Relaxed crystal structures

Cu2In2O5 (Pna21), relaxed in r2SCAN+U:
{"group": "Pna2_1", "cell": {"a": 10.574, "b": 3.294, "c": 12.31}, "sites": [["In", "4a", 0.2118, 0.2123, 0], ["In", "4a", 0.0382, 0.2101, 0.3299], ["Cu", "4a", 0.9912, 0.6653, 0.112], ["Cu", "4a", 0.2593, 0.6555, 0.2175], ["O", "4a", 0.172, 0.7096, 0.3584], ["O", "4a", 0.3212, 0.7057, 0.0672], ["O", "4a", 0.1244, 0.3022, 0.1644], ["O", "4a", 0.429, 0.7878, 0.2622], ["O", "4a", 0.4221, 0.2249, 0.4709]]}

Cu3Mn3O8 (P43212), relaxed in r2SCAN+U:
{"group": "P4_32_12", "cell": {"a": 8.208, "c": 8.49}, "sites": [["Cu", "8b", 0.757, 0.0126, 0.1294], ["Cu", "4a", 0.1284, 0.1284, 0], ["Mn", "4a", 0.6284, 0.6284, 0], ["Mn", "8b", 0.8758, 0.3798, 0.9905], ["O", "8b", 0.1324, 0.3857, 0.5102], ["O", "8b", 0.8507, 0.1169, 0.5241], ["O", "8b", 0.146, 0.0987, 0.2629], ["O", "8b", 0.8713, 0.3881, 0.2171]]}

Pr2Cu2O5 (Pbam), relaxed in r2SCAN+U:
{"group": "Pbam", "cell": {"a": 5.616, "b": 10.381, "c": 7.658}, "sites": [["Pr", "4g", 0.1622, 0.1467, 0], ["Pr", "4h", 0.2148, 0.1393, 0.5], ["Cu", "8i", 0.2056, 0.3968, 0.2496], ["O", "4e", 0, 0, 0.2862], ["O", "4g", 0.2474, 0.4172, 0], ["O", "4h", 0.1637, 0.3821, 0.5], ["O", "8i", 0.0724, 0.7108, 0.2289]]}

Nd2Cu2O5 (Pbam), relaxed in r2SCAN+U:
{"group": "Pbam", "cell": {"a": 5.63, "b": 10.26, "c": 7.617}, "sites": [["Nd", "4g", 0.1553, 0.1486, 0], ["Nd", "4h", 0.2192, 0.1385, 0.5], ["Cu", "8i", 0.2041, 0.3976, 0.2494], ["O", "4e", 0, 0, 0.291], ["O", "4g", 0.2511, 0.4204, 0], ["O", "4h", 0.1574, 0.3798, 0.5], ["O", "8i", 0.0777, 0.7081, 0.2254]]}

Pr4Cu4O11 (P2/m), relaxed in r2SCAN+U:
{"group": "P2/m", "cell": {"a": 10.748, "b": 7.609, "c": 5.522, "beta": 91.38}, "sites": [["Pr", "2m", 0.1375, 0, 0.218], ["Pr", "2m", 0.3734, 0, 0.7502], ["Pr", "2n", 0.1393, 0.5, 0.1912], ["Pr", "2n", 0.3737, 0.5, 0.728], ["Cu", "4o", 0.3757, 0.2503, 0.2409], ["Cu", "4o", 0.1107, 0.2493, 0.7168], ["O", "2i", 0, 0.2149, 0], ["O", "2l", 0.5, 0.2899, 0.5], ["O", "2j", 0.5, 0.2041, 0], ["O", "2m", 0.3723, 0, 0.317], ["O", "2m", 0.116, 0, 0.6521], ["O", "2n", 0.3827, 0.5, 0.1669], ["O", "2n", 0.0859, 0.5, 0.7537], ["O", "4o", 0.7442, 0.2257, 0.0183], ["O", "4o", 0.7668, 0.2902, 0.5317]]}

Gd2Cu2O5 (Pbam), relaxed in r2SCAN:
{"group": "Pbam", "cell": {"a": 5.599, "b": 10.025, "c": 7.497}, "sites": [["Gd", "4g", 0.1422, 0.1518, 0], ["Gd", "4h", 0.2246, 0.1367, 0.5], ["Cu", "8i", 0.1984, 0.3998, 0.249], ["O", "4e", 0, 0, 0.3009], ["O", "4g", 0.2568, 0.428, 0], ["O", "4h", 0.1462, 0.3726, 0.5], ["O", "8i", 0.0901, 0.704, 0.2183]]}

La2Cu2O5 (Pbam), relaxed in r2SCAN+U:
{"group": "Pbam", "cell": {"a": 5.561, "b": 10.524, "c": 7.755}, "sites": [["La", "4g", 0.1798, 0.1417, 0], ["La", "4h", 0.2133, 0.1373, 0.5], ["Cu", "8i", 0.2101, 0.3937, 0.2501], ["O", "4e", 0, 0, 0.2787], ["O", "4g", 0.2428, 0.4106, 0], ["O", "4h", 0.1781, 0.3855, 0.5], ["O", "8i", 0.0731, 0.71, 0.235]]}

Ac2Cu2O5 (Ima2), relaxed in r2SCAN+U:
{"group": "Ima2", "cell": {"a": 17.067, "b": 5.461, "c": 5.46}, "sites": [["Ac", "8c", 0.112, 0.4979, 0], ["Cu", "4a", 0, 0, -0.0019], ["Cu", "4b", 0.25, 0.9533, 0.9618], ["O", "8c", 0.9974, 0.2522, 0.2459], ["O", "8c", 0.1416, 0.0155, 0.0082], ["O", "4b", 0.25, 0.92, 0.5968]]}
